Relaxed point defects in Ge3SiO8 (P3221)

Each is one defect in a periodic cell, named by the atoms that it adds and removes. Nearby atoms may have rearranged, and its site needn't be the most stable one. Unless it was free, the lattice is the bulk crystal's, which may come from another functional.

One interstitial Ni atom (Ge18NiO48Si6), loosely relaxed in r2SCAN:
73
Lattice="9.9436 0 0 4.9718 8.6114 0 0 0 11.2007" pbc="T T T"
Ge 3.617 6.249 0.022
Ge 8.764 6.22 0.156
O 4.496 1.726 0.419
Ni 10.477 4.807 0.426
O 9.585 1.579 0.519
O 7.07 6.127 0.666
O 11.973 5.972 0.803
O 1.946 2.615 1.102
O 7.028 2.634 1.323
O 4.626 6.907 1.286
O 9.45 7.353 1.459
Ge 3.578 2.415 1.746
Ge 8.685 2.344 1.824
Si 6.141 6.728 1.844
Ge 11.029 6.881 2.065
O 9.406 3.908 2.292
O 4.14 3.997 2.266
O 6.614 8.186 2.376
O 11.912 8.324 2.473
O 6.189 5.722 3.13
O 3.681 1.386 3.17
O 8.765 1.346 3.273
O 11.138 5.758 3.429
Ge 5.18 4.388 3.643
Ge 2.664 0.062 3.715
Si 7.837 0.11 3.773
Ge 10.162 4.352 3.846
O 6.229 3.064 4.123
O 8.687 7.379 4.277
O 13.721 7.479 4.267
O 11.157 3.029 4.405
O 6.859 0.491 5.011
O 4.193 4.776 5.046
O 1.649 0.53 5.069
O 8.99 4.705 5.108
Ge 6.096 1.986 5.514
Si 11.022 1.942 5.619
Ge 13.556 6.339 5.601
Ge 8.488 6.303 5.662
O 4.441 1.641 5.991
O 9.489 1.724 6.097
O 11.892 6.073 6.089
O 6.832 6.139 6.2
O 1.917 2.465 6.905
O 6.913 2.644 6.925
O 9.389 6.943 7.031
O 4.498 6.953 6.993
Ge 3.581 2.271 7.403
Ge 8.559 2.334 7.465
Ge 11.049 6.646 7.528
Si 6.025 6.722 7.491
O 4.159 3.863 7.874
O 9.187 3.889 7.965
O 6.662 8.115 8.018
O 11.691 8.176 8.094
O 6.1 5.695 8.747
O 3.806 1.2 8.783
O 8.627 1.184 8.799
O 11.277 5.476 8.819
Ge 5.163 4.308 9.247
Si 12.651 8.594 9.334
Ge 10.175 4.201 9.4
Ge 7.751 8.495 9.351
O 6.279 3.046 9.738
O 11.088 2.707 9.766
O 8.786 7.166 9.844
O 13.554 7.348 9.857
O 6.797 0.428 10.627
O 4.134 4.676 10.643
O 1.811 0.385 10.743
O 8.865 4.365 10.718
Si 1.138 1.804 11.12
Ge 6.161 1.978 11.133

One interstitial Ni atom (Ge18NiO48Si6, charge -2), loosely relaxed in r2SCAN:
73
Lattice="9.9436 0 0 4.9718 8.6114 0 0 0 11.2007" pbc="T T T"
Ge 3.649 6.241 0.032
O 4.508 1.867 0.143
O 9.541 1.597 0.483
O 12.004 5.837 0.58
Ge 8.544 7.178 0.559
O 6.817 6.656 0.698
Ni 9.366 5.299 1.106
O 1.989 2.349 1.233
O 6.986 2.573 1.281
O 4.382 6.981 1.449
O 3.584 0.005 1.683
Ge 3.667 2.013 1.715
Ge 8.617 2.217 1.827
Ge 11.007 6.369 2.013
Si 5.897 6.854 2.007
O 4.249 3.711 2.103
O 9.352 3.749 2.375
O 11.68 7.966 2.48
O 6.237 8.2 2.832
O 6.077 5.609 3.045
O 8.568 1.102 3.174
O 3.653 1.594 3.468
Ge 5.136 4.203 3.515
O 11.567 5.338 3.451
Ge 2.809 0.026 3.607
Si 12.633 8.465 3.684
Ge 10.339 4.149 3.836
O 6.343 3.033 4.084
O 8.808 7.252 4.096
O 11.079 2.649 4.285
O 13.597 7.298 4.261
O 6.763 0.344 4.955
O 4.205 4.591 4.989
O 9.222 4.648 5.111
O 2.005 0.388 5.216
Ge 6.209 1.931 5.447
Ge 8.65 6.266 5.54
Si 1.241 1.736 5.621
Ge 3.634 6.146 5.584
O 4.59 1.691 6.052
O 6.994 6.086 6.08
O 9.676 1.498 6.187
O 11.995 5.84 6.294
O 2.012 2.585 6.787
O 7.114 2.58 6.804
O 4.638 6.849 6.856
O 9.493 6.969 6.929
Ge 3.669 2.457 7.328
Si 6.178 6.71 7.338
Ge 8.721 2.279 7.443
Ge 11.08 6.607 7.599
O 6.742 8.142 7.846
O 4.241 4.033 7.861
O 9.275 3.851 7.96
O 11.833 8.133 8.044
O 6.329 5.721 8.616
O 3.774 1.389 8.711
O 8.736 1.162 8.804
O 11.02 5.654 9.063
Ge 2.723 0.082 9.222
Ge 5.349 4.403 9.2
Si 12.755 8.568 9.315
O 6.395 3.036 9.567
Ge 9.945 4.315 9.551
O 13.658 7.334 9.838
O 11.108 3.051 10
O 8.761 7.558 10.004
O 1.59 0.543 10.473
O 6.858 0.447 10.555
O 4.488 4.798 10.668
O 8.722 4.426 10.769
Ge 6.2 2.018 10.997
Si 1.108 1.92 11.155

One interstitial Ni atom (Ge18NiO48Si6, charge -1, atomic moments summing to 0.9 μB), loosely relaxed in r2SCAN:
73
Lattice="9.9436 0 0 4.9718 8.6114 0 0 0 11.2007" pbc="T T T"
Ge 3.633 6.234 0.002
O 4.501 1.848 0.181
O 9.531 1.699 0.492
O 11.95 5.839 0.489
Ge 8.472 7.226 0.565
O 6.824 6.546 0.75
O 6.988 2.642 1.247
Ni 9.172 5.234 1.181
O 1.984 2.373 1.267
O 4.366 6.936 1.439
Ge 3.664 2.055 1.745
O 8.556 8.592 1.708
Ge 8.568 2.2 1.858
Ge 10.998 6.348 1.918
Si 5.866 6.819 2.042
O 4.246 3.735 2.136
O 11.632 7.928 2.444
O 9.225 3.753 2.483
O 6.233 8.19 2.807
O 8.534 1.043 3.149
O 6.074 5.601 3.098
O 11.461 5.324 3.353
O 3.658 1.571 3.474
Ge 2.807 0.001 3.606
Ge 5.15 4.177 3.555
Si 12.595 8.406 3.661
Ge 10.31 4.123 3.895
O 6.349 2.982 4.079
O 8.778 7.186 4.062
O 13.592 7.251 4.2
O 11.089 2.634 4.289
O 6.737 0.289 4.935
O 4.211 4.571 5.016
O 2.013 0.359 5.213
O 9.238 4.647 5.183
Ge 6.222 1.885 5.453
Si 1.255 1.709 5.628
Ge 3.676 6.153 5.571
Ge 8.653 6.275 5.566
O 4.604 1.659 6.065
O 7.006 6.095 6.12
O 9.688 1.47 6.185
O 11.999 5.892 6.202
O 2.025 2.558 6.792
O 7.137 2.552 6.794
O 4.648 6.884 6.847
O 9.514 7.004 6.93
Ge 3.686 2.445 7.328
Ge 8.743 2.265 7.439
Si 6.18 6.731 7.364
Ge 11.133 6.659 7.532
O 4.25 4.029 7.842
O 9.311 3.842 7.936
O 6.754 8.16 7.88
O 11.86 8.18 8.026
O 3.784 1.406 8.741
O 6.298 5.751 8.651
O 8.757 1.191 8.833
O 11.17 5.641 8.956
Ge 5.334 4.405 9.194
Ge 2.727 0.11 9.252
Si 12.767 8.593 9.316
Ge 10.076 4.342 9.456
O 6.406 3.066 9.593
O 13.667 7.356 9.843
O 11.149 3.051 10.005
O 8.776 7.582 10.05
O 1.607 0.542 10.537
O 6.861 0.456 10.561
O 8.885 4.734 10.648
O 4.443 4.777 10.655
Ge 6.184 2.02 10.995
Si 11.059 1.942 11.181

One interstitial Ni atom (Ge18NiO48Si6, charge +1, atomic moments summing to 1 μB), relaxed in r2SCAN:
73
Lattice="9.9436 0 0 4.9718 8.6114 0 0 0 11.2007" pbc="T T T"
Ge 8.57 6.396 0.071
O 4.499 1.695 0.39
O 9.561 1.623 0.524
O 11.97 6.012 0.59
O 6.941 6.109 0.622
O 1.964 2.606 1.147
Ni 10.821 4.454 1.055
O 7.02 2.652 1.285
O 4.57 6.942 1.327
O 9.43 7.218 1.38
Ge 3.627 2.372 1.753
Ge 8.623 2.263 1.872
Si 6.082 6.731 1.869
Ge 11.021 6.721 1.979
O 4.147 3.971 2.258
O 9.416 3.8 2.353
O 6.645 8.17 2.361
O 11.812 8.206 2.456
O 6.17 5.714 3.134
O 3.708 1.342 3.168
O 8.688 1.224 3.27
O 11.191 5.671 3.429
Ge 5.187 4.355 3.642
Ge 2.665 0.043 3.731
Si 12.713 8.6 3.753
Ge 10.168 4.316 3.915
O 6.254 3.028 4.084
O 8.701 7.355 4.26
O 13.653 7.382 4.251
O 11.165 2.979 4.408
O 6.789 0.416 4.997
O 1.648 0.508 5.087
O 4.197 4.705 5.053
O 8.99 4.694 5.149
Ge 6.086 1.948 5.473
Si 11.024 1.921 5.645
Ge 13.542 6.263 5.604
Ge 8.496 6.313 5.666
O 4.416 1.673 5.951
O 9.484 1.762 6.121
O 11.882 5.989 6.119
O 6.834 6.167 6.178
O 1.906 2.49 6.923
O 6.883 2.619 6.895
O 4.481 6.918 6.976
O 9.399 6.949 7.037
Ge 3.598 2.353 7.358
Ge 8.519 2.349 7.468
Si 6.017 6.742 7.463
Ge 11.067 6.675 7.519
O 4.173 3.934 7.86
O 6.595 8.178 7.957
O 9.02 3.939 8.062
O 11.744 8.189 8.07
O 6.155 5.726 8.728
O 8.651 1.224 8.81
O 3.794 1.288 8.75
O 11.246 5.548 8.873
Ge 5.215 4.335 9.222
Ge 2.711 0.008 9.258
Si 12.697 8.605 9.32
Ge 10.143 4.282 9.354
O 6.325 3.064 9.722
O 8.701 7.276 9.767
O 13.646 7.389 9.82
O 11.055 2.866 9.858
O 6.82 0.422 10.606
O 4.224 4.701 10.642
O 1.781 0.468 10.688
O 9.36 4.824 10.894
Si 1.108 1.858 11.138
Ge 6.163 1.968 11.094
Ge 3.675 6.28 11.176

One interstitial Ni atom (Ge18NiO48Si6, charge +3, atomic moments summing to 1 μB), loosely relaxed in r2SCAN:
73
Lattice="9.9436 0 0 4.9718 8.6114 0 0 0 11.2007" pbc="T T T"
Si 11.058 2.135 0.021
Ge 8.599 5.965 0.239
O 4.503 1.661 0.361
O 11.923 6.007 0.546
O 9.593 1.806 0.581
O 6.945 5.698 0.691
Ni 3.488 0.001 0.931
O 1.973 2.914 1.172
O 6.953 2.604 1.312
O 4.621 6.803 1.282
O 9.473 6.947 1.5
Ge 3.628 2.646 1.621
Si 6.087 6.476 1.842
Ge 8.597 2.401 1.917
Ge 11.221 6.7 1.992
O 6.922 7.885 2.13
O 4.264 4.024 2.39
O 9.137 4.019 2.386
O 11.839 8.261 2.44
O 3.586 1.015 2.533
O 8.725 1.272 3.253
O 6.183 5.74 3.275
O 11.254 5.626 3.365
Si 7.797 0.03 3.743
Ge 7.599 8.538 3.681
Ge 5.268 4.351 3.833
Ge 10.105 4.38 3.838
O 6.303 2.987 4.157
O 13.684 7.384 4.211
O 11.07 3.005 4.326
O 8.76 7.458 4.378
O 1.508 0.513 4.845
O 6.83 0.381 5.001
O 4.203 4.716 5.163
O 9.035 4.786 5.172
Ge 6.136 1.888 5.539
Si 10.931 1.918 5.522
Ge 13.529 6.312 5.604
Ge 8.528 6.354 5.768
O 4.415 1.648 5.869
O 9.425 1.683 6.057
O 11.856 6.048 6.083
O 6.851 6.276 6.25
O 1.88 2.334 6.815
O 6.882 2.559 6.977
O 4.455 6.935 7.004
O 9.389 6.962 7.185
Ge 3.558 2.254 7.29
Ge 8.555 2.298 7.462
Si 5.959 6.694 7.543
Ge 11.108 6.719 7.521
O 4.063 3.821 7.89
O 9.17 3.893 7.902
O 11.806 8.225 8.06
O 6.479 8.097 8.222
O 3.791 1.151 8.682
O 6.09 5.607 8.74
O 8.71 1.226 8.855
O 11.276 5.619 8.901
Ge 5.131 4.227 9.225
Ge 10.238 4.258 9.229
Si 12.768 8.577 9.32
Ge 2.63 0.074 9.382
O 6.282 2.982 9.695
O 11.155 2.871 9.79
O 13.698 7.337 9.812
O 8.56 7.596 10.53
O 6.864 0.345 10.622
O 4.163 4.587 10.678
O 9.238 4.586 10.675
O 1.952 0.728 10.933
Ge 6.251 1.908 11.068
Ge 3.625 6.207 11.148

One interstitial Co atom (CoGe18O48Si6, charge +3, atomic moments summing to 3.9 μB), loosely relaxed in r2SCAN:
73
Lattice="9.9436 0 0 4.9718 8.6114 0 0 0 11.2007" pbc="T T T"
Ge 3.67 5.951 0.014
Ge 8.578 6.219 0.054
O 4.556 1.682 0.479
O 9.551 1.694 0.535
O 11.987 5.695 0.578
O 6.928 6.088 0.64
Co 13.599 8.602 0.942
O 1.956 2.518 1.212
O 7.023 2.917 1.281
O 4.58 6.917 1.305
O 9.519 6.926 1.384
Ge 3.604 2.385 1.802
Ge 8.656 2.66 1.826
Ge 11.117 6.482 1.903
Si 6.164 6.723 1.91
O 4.162 4.006 2.225
O 12.06 8.005 2.199
O 6.66 8.186 2.36
O 9.322 4.083 2.498
O 8.657 1.091 2.769
O 3.756 1.349 3.206
O 6.124 5.747 3.179
O 11.335 5.661 3.434
Si 12.714 8.599 3.637
Ge 2.707 0.044 3.747
Ge 5.112 4.407 3.679
Ge 10.268 4.372 3.994
O 6.21 3.125 4.155
O 8.711 7.326 4.252
O 13.693 7.511 4.288
O 11.142 2.912 4.354
O 6.663 0.496 4.681
O 4.052 4.787 5.022
O 1.648 0.463 5.08
O 9.177 4.751 5.302
Ge 6.004 1.943 5.444
Si 11.009 1.875 5.616
Ge 13.507 6.36 5.634
Ge 8.516 6.34 5.703
O 4.366 1.578 5.952
O 9.447 1.69 6.029
O 11.835 6.206 6.149
O 6.834 6.148 6.154
O 6.862 2.409 6.907
O 1.861 2.456 6.906
O 4.476 6.923 7.026
O 9.34 7.031 7.109
Ge 3.543 2.264 7.362
Ge 8.533 2.252 7.423
Si 6.036 6.73 7.443
Ge 10.978 6.669 7.615
O 4.201 3.853 7.76
O 9.028 3.821 8.036
O 6.62 8.142 7.979
O 11.634 8.117 8.38
O 6.165 5.694 8.705
O 8.72 1.1 8.766
O 3.737 1.277 8.81
O 11.187 5.482 8.898
Ge 5.294 4.232 9.065
Ge 7.678 8.557 9.312
Si 7.745 0.012 9.422
Ge 10.092 4.198 9.377
O 6.361 2.943 9.627
O 11.111 2.86 9.869
O 8.733 7.256 9.853
O 13.633 7.514 10.275
O 4.341 4.523 10.559
O 1.691 0.421 10.7
O 9.145 4.601 10.834
O 7.096 0.6 10.865
Si 1.19 1.885 11.141
Ge 6.154 2.124 11.16

One interstitial Co atom (CoGe18O48Si6, charge +1, atomic moments summing to 2 μB), loosely relaxed in r2SCAN:
73
Lattice="9.9436 0 0 4.9718 8.6114 0 0 0 11.2007" pbc="T T T"
Ge 8.605 6.294 0.087
O 4.525 1.596 0.419
O 9.548 1.785 0.536
O 11.944 5.877 0.547
O 6.944 6.137 0.618
Co 8.602 0.112 0.964
O 1.976 2.536 1.22
O 6.932 2.805 1.276
O 4.546 6.879 1.262
O 9.518 7.015 1.427
Ge 3.624 2.326 1.761
Ge 11.153 6.637 1.933
Si 6.084 6.7 1.865
Ge 8.518 2.389 1.956
O 4.171 3.922 2.251
O 9.196 3.936 2.429
O 12.054 8.14 2.354
O 6.577 8.154 2.382
O 6.126 5.693 3.126
O 3.752 1.27 3.161
O 8.661 1.327 3.402
O 11.254 5.628 3.364
Ge 5.169 4.323 3.649
Ge 2.663 0.012 3.726
Si 7.777 0.013 3.799
Ge 10.178 4.31 3.845
O 6.252 3.021 4.122
O 8.676 7.303 4.235
O 11.148 2.941 4.34
O 13.688 7.422 4.317
O 6.661 0.358 4.915
O 4.169 4.703 5.046
O 1.667 0.491 5.088
O 9.144 4.707 5.214
Ge 6.063 1.911 5.486
Si 11.021 1.914 5.598
Ge 3.615 6.26 5.641
Ge 8.533 6.291 5.669
O 4.4 1.641 5.97
O 9.493 1.697 6.094
O 11.897 6.041 6.16
O 6.868 6.12 6.184
O 1.888 2.503 6.88
O 6.913 2.53 6.896
O 4.523 6.882 7.009
O 9.39 6.994 7.044
Ge 3.559 2.326 7.361
Ge 8.566 2.313 7.45
Si 6.066 6.695 7.476
Ge 11.038 6.681 7.556
O 4.179 3.907 7.824
O 9.092 3.887 8.028
O 6.636 8.119 7.996
O 11.682 8.203 8.155
O 6.205 5.653 8.725
O 8.706 1.164 8.786
O 3.739 1.301 8.782
O 11.206 5.572 8.916
Ge 5.251 4.26 9.17
Ge 7.667 8.61 9.328
Si 12.74 8.573 9.313
Ge 10.123 4.278 9.398
O 6.3 2.928 9.648
O 13.648 7.307 9.803
O 11.128 2.931 9.891
O 8.748 7.338 9.879
O 4.286 4.589 10.621
O 7.026 0.447 10.725
O 1.677 0.493 10.688
O 9.147 4.696 10.808
Ge 6.162 1.974 11.119
Ge 3.618 6.117 11.114
Si 1.142 1.944 11.17

One interstitial Co atom (CoGe18O48Si6, charge -1), loosely relaxed in r2SCAN:
73
Lattice="9.9436 0 0 4.9718 8.6114 0 0 0 11.2007" pbc="T T T"
Si 11.027 1.957 0.042
Ge 8.434 6.212 0.115
Ge 3.842 6.284 0.1
Co 5.334 4.631 0.321
O 9.493 1.797 0.525
O 12.056 6.031 0.529
O 4.638 0.955 0.75
O 6.756 6.071 0.767
O 6.83 2.801 0.982
O 2.002 2.47 1.271
Ge 3.769 2.362 1.511
O 9.391 6.744 1.471
O 4.553 7.309 1.451
Ge 8.391 2.429 1.735
Ge 11.103 6.619 1.874
Si 6.025 6.947 2.016
O 4.441 4.025 2.13
O 9.024 3.936 2.404
O 6.87 8.263 2.38
O 11.637 8.163 2.48
O 8.443 1.315 3.108
O 3.769 1.684 3.213
O 11.263 5.497 3.232
O 6.056 5.938 3.288
Si 7.606 0.056 3.689
Ge 2.878 0.271 3.723
Ge 5.179 4.455 3.674
Ge 10.092 4.3 3.764
O 6.292 3.192 4.168
O 13.559 7.497 4.254
O 8.932 7.592 4.265
O 11.053 2.98 4.377
O 6.696 0.502 4.964
O 4.078 4.762 5.01
O 1.817 0.603 5.091
O 9.108 4.858 5.114
Ge 6.109 2.055 5.511
Si 1.146 1.97 5.647
Ge 13.49 6.343 5.586
Ge 8.615 6.472 5.591
O 6.908 6.394 5.963
O 4.481 1.821 6.115
O 9.584 1.647 6.152
O 11.857 6.052 6.164
O 7.058 2.691 6.83
O 1.965 2.59 6.913
O 4.541 6.89 6.92
O 9.403 7.03 7.076
Si 6.102 6.709 7.339
Ge 8.623 2.281 7.488
Ge 3.614 2.454 7.529
Ge 11.056 6.714 7.591
O 9.229 3.857 7.978
O 6.561 8.131 7.985
O 4.13 4.01 8.136
O 11.847 8.189 8.091
O 6.417 5.508 8.364
O 3.715 1.238 8.818
O 8.769 1.158 8.827
O 11.124 5.652 8.993
Ge 2.585 0 9.342
Ge 5.492 4.301 9.309
O 6.284 2.66 9.384
Ge 10.103 4.292 9.428
Si 12.788 8.567 9.382
O 8.538 7.272 9.927
O 13.732 7.337 9.856
O 11.135 3 9.991
O 6.893 0.371 10.641
O 1.582 0.511 10.687
O 8.945 4.635 10.732
Ge 5.863 1.809 10.935
O 4.348 3.169 11.093

One interstitial Co atom (CoGe18O48Si6, charge -3), loosely relaxed in r2SCAN:
73
Lattice="9.9436 0 0 4.9718 8.6114 0 0 0 11.2007" pbc="T T T"
O 4.343 1.834 0.044
O 8.457 3.64 0.197
O 12.101 5.753 0.486
O 9.591 1.379 0.611
Ge 8.499 7.078 0.556
O 6.737 6.703 0.664
Co 9.316 5.065 0.869
O 1.961 2.318 1.276
O 6.701 2.161 1.356
O 4.345 7.009 1.465
Ge 8.477 2.376 1.591
Ge 3.646 1.966 1.696
O 8.574 8.522 1.683
Ge 11.019 6.27 1.837
Si 5.863 6.889 2.007
O 4.266 3.657 2.085
O 11.661 7.87 2.394
O 9.146 3.872 2.515
O 6.238 8.196 2.866
O 8.472 1.219 3.021
O 6.065 5.614 2.994
O 11.461 5.326 3.358
O 3.673 1.564 3.454
Ge 5.147 4.198 3.485
Si 12.618 8.537 3.523
Ge 2.814 0.016 3.621
Ge 10.268 4.146 3.867
O 6.416 3.144 4.119
O 8.793 7.223 4.114
O 13.619 7.404 4.172
O 11.041 2.652 4.288
O 6.76 0.395 4.835
O 4.191 4.663 4.916
O 2.007 0.432 5.24
O 9.331 4.669 5.282
Ge 6.344 1.983 5.436
Ge 3.652 6.243 5.484
Ge 8.706 6.287 5.601
Si 1.268 1.801 5.657
O 4.708 1.763 6.02
O 7.034 6.107 6.089
O 12.012 5.91 6.168
O 9.759 1.672 6.377
O 2.124 2.676 6.738
O 7.219 2.653 6.809
O 4.671 6.878 6.792
O 9.55 7.017 6.97
Ge 3.76 2.477 7.296
Si 6.194 6.734 7.326
Ge 8.778 2.471 7.629
Ge 11.164 6.591 7.567
O 4.27 4.059 7.867
O 11.966 8.127 7.919
O 6.772 8.151 7.852
O 9.12 4.027 8.353
O 3.85 1.348 8.632
O 6.34 5.74 8.606
O 8.72 1.229 8.876
O 11.227 5.59 8.979
Ge 2.767 0.1 9.224
Ge 5.388 4.402 9.196
Si 12.763 8.584 9.262
O 6.349 2.98 9.562
O 13.711 7.389 9.816
Ge 9.996 4.559 9.914
O 8.768 7.55 10.019
O 11.005 3.069 10.093
O 6.715 0.353 10.412
O 1.618 0.578 10.436
O 4.596 4.844 10.683
Ge 6.063 1.904 10.948
Si 11.002 1.887 11.198
Ge 3.723 6.284 11.191

One interstitial Co atom (CoGe18O48Si6, charge -2, atomic moments summing to 1 μB), loosely relaxed in r2SCAN:
73
Lattice="9.9436 0 0 4.9718 8.6114 0 0 0 11.2007" pbc="T T T"
Si 11.046 1.952 0.031
Ge 3.784 6.337 0.054
Ge 8.423 6.245 0.161
Co 5.14 4.617 0.304
O 9.513 1.778 0.504
O 11.943 6.203 0.48
O 6.749 6.13 0.753
O 4.732 0.824 0.875
O 6.859 2.707 1.037
O 2.015 2.409 1.281
Ge 3.789 2.237 1.509
O 4.504 7.401 1.451
O 9.329 6.735 1.571
Ge 8.425 2.375 1.746
Ge 11.065 6.695 1.89
Si 5.962 6.968 1.978
O 4.379 3.954 2.095
O 9.075 3.891 2.394
O 6.827 8.263 2.409
O 11.634 8.199 2.564
O 8.524 1.296 3.149
O 11.275 5.53 3.224
O 5.99 5.929 3.241
O 3.737 1.656 3.252
Ge 5.142 4.429 3.606
Si 7.653 0.063 3.734
Ge 2.841 0.247 3.744
Ge 10.129 4.306 3.742
O 6.273 3.184 4.121
O 13.587 7.489 4.293
O 8.921 7.59 4.293
O 11.099 3.005 4.386
O 6.766 0.533 5.018
O 4.065 4.728 4.973
O 1.781 0.597 5.114
O 9.127 4.844 5.094
Ge 6.124 2.087 5.5
Ge 13.504 6.3 5.588
Ge 8.62 6.446 5.596
Si 1.147 1.989 5.652
O 6.912 6.362 5.955
O 4.503 1.812 6.1
O 9.574 1.723 6.15
O 11.864 6.036 6.167
O 7.061 2.798 6.791
O 1.98 2.582 6.918
O 4.553 6.834 6.925
O 9.412 7.014 7.074
Si 6.114 6.659 7.345
Ge 3.638 2.444 7.516
Ge 8.609 2.374 7.481
Ge 11.073 6.73 7.587
O 9.259 3.925 7.992
O 6.573 8.09 7.976
O 11.845 8.231 8.033
O 4.149 3.995 8.106
O 6.444 5.467 8.359
O 3.742 1.187 8.76
O 8.746 1.23 8.794
O 11.159 5.677 8.993
Si 7.802 0.013 9.339
Ge 5.475 4.303 9.348
Ge 7.582 8.584 9.319
O 6.304 2.667 9.403
Ge 10.121 4.34 9.463
O 13.735 7.43 9.808
O 8.579 7.278 9.947
O 11.145 3.031 10.009
O 6.862 0.37 10.594
O 1.606 0.523 10.644
O 8.974 4.678 10.768
Ge 5.844 1.793 10.964
O 4.334 2.94 11.068

One interstitial Co atom (CoGe18O48Si6, atomic moments summing to 1 μB), loosely relaxed in r2SCAN:
73
Lattice="9.9436 0 0 4.9718 8.6114 0 0 0 11.2007" pbc="T T T"
Si 11.064 1.975 0.013
Ge 3.996 6.349 0.123
Ge 8.594 6.27 0.156
Co 5.648 4.794 0.394
O 9.56 1.834 0.575
O 12.224 5.997 0.57
O 4.654 1.251 0.662
O 6.924 6.193 0.842
O 6.935 2.934 0.96
O 2.075 2.585 1.181
O 9.565 6.867 1.463
O 4.63 7.427 1.47
Ge 3.72 2.32 1.715
Ge 8.474 2.516 1.768
Ge 11.262 6.626 1.883
Si 6.079 7.016 2.048
O 4.425 3.944 2.076
O 9.044 4.058 2.404
O 6.911 8.323 2.447
O 11.763 8.194 2.455
O 8.467 1.416 3.147
O 3.769 1.584 3.327
O 11.328 5.528 3.276
O 6.043 5.944 3.279
Ge 5.136 4.475 3.624
Si 7.67 0.115 3.697
Ge 10.118 4.359 3.779
Ge 2.823 0.212 3.884
O 6.223 3.201 4.147
O 10.982 2.919 4.285
O 13.63 7.585 4.311
O 8.793 7.482 4.41
O 6.682 0.51 4.929
O 3.972 4.789 4.897
O 1.637 0.546 5.139
O 9.152 4.803 5.182
Ge 6.005 2.026 5.448
Si 10.88 1.946 5.58
Ge 13.458 6.36 5.567
Ge 8.551 6.352 5.743
O 4.353 1.632 5.945
O 9.362 1.716 6.074
O 11.813 6.121 6.136
O 6.881 6.11 6.221
O 6.865 2.693 6.83
O 1.768 2.55 6.853
O 4.482 6.78 6.968
O 9.366 6.99 7.173
Ge 3.429 2.268 7.309
Ge 8.46 2.3 7.487
Si 5.993 6.577 7.505
Ge 11.048 6.71 7.616
O 4.111 3.823 7.76
O 9.074 3.874 8.001
O 6.518 7.99 8.092
O 11.791 8.186 8.171
O 3.627 1.22 8.714
O 6.107 5.463 8.707
O 8.766 1.14 8.769
O 11.158 5.567 8.949
Ge 5.354 3.895 8.998
O 6.502 2.576 9.303
Ge 10.074 4.262 9.392
Ge 7.563 8.569 9.369
Si 12.8 8.572 9.406
O 11.106 2.949 9.911
O 13.77 7.365 9.859
O 8.645 7.315 9.952
O 4.664 3.544 10.627
O 6.964 0.412 10.71
O 1.647 0.515 10.735
O 9.015 4.671 10.765
Ge 6.039 1.916 10.937

One interstitial Co atom (CoGe18O48Si6, charge +2, atomic moments summing to 2.9 μB), loosely relaxed in r2SCAN:
73
Lattice="9.9436 0 0 4.9718 8.6114 0 0 0 11.2007" pbc="T T T"
Si 1.152 1.995 0.021
Ge 8.573 5.99 0.09
O 4.467 1.787 0.42
O 9.598 1.696 0.538
O 6.923 5.868 0.638
O 11.961 5.972 0.577
Co 8.587 8.602 0.913
O 1.942 2.733 1.246
O 6.979 2.632 1.29
O 4.635 6.93 1.312
O 9.455 6.821 1.44
Ge 3.596 2.604 1.787
Si 6.126 6.628 1.845
Ge 8.619 2.343 1.862
Ge 11.164 6.618 1.992
O 6.947 8.027 2.192
O 9.171 3.93 2.387
O 4.203 4.102 2.37
O 11.747 8.198 2.447
O 3.765 1.147 2.833
O 8.681 1.213 3.202
O 6.2 5.797 3.231
O 11.252 5.557 3.375
Ge 2.719 0.005 3.739
Si 7.724 0.008 3.718
Ge 10.111 4.301 3.839
Ge 5.252 4.427 3.776
O 6.278 3.055 4.126
O 13.612 7.378 4.221
O 11.086 2.935 4.339
O 8.779 7.402 4.359
O 6.778 0.424 4.97
O 1.591 0.476 4.967
O 4.22 4.751 5.149
O 9.05 4.725 5.176
Ge 6.097 1.944 5.492
Si 10.961 1.885 5.573
Ge 13.506 6.316 5.621
Ge 8.53 6.306 5.735
O 4.393 1.696 5.883
O 9.443 1.643 6.075
O 11.848 6.026 6.132
O 6.846 6.213 6.206
O 1.876 2.392 6.858
O 6.88 2.586 6.929
O 4.467 6.959 6.988
O 9.361 6.916 7.173
Ge 3.56 2.295 7.325
Ge 8.537 2.289 7.441
Si 5.985 6.718 7.489
Ge 11.066 6.674 7.565
O 4.074 3.876 7.888
O 9.2 3.854 7.907
O 6.55 8.128 8.098
O 11.752 8.192 8.086
O 3.81 1.187 8.693
O 6.114 5.668 8.721
O 8.637 1.237 8.849
O 11.236 5.571 8.94
Ge 5.138 4.303 9.222
Ge 10.226 4.186 9.281
Ge 7.676 8.607 9.323
Si 12.691 8.606 9.345
O 6.274 3.044 9.688
O 11.188 2.833 9.84
O 13.65 7.402 9.859
O 8.711 7.47 10.259
O 6.761 0.407 10.614
O 9.167 4.499 10.684
O 4.203 4.684 10.672
O 1.965 0.598 10.862
Ge 6.179 1.988 11.075
Ge 3.653 6.271 11.198
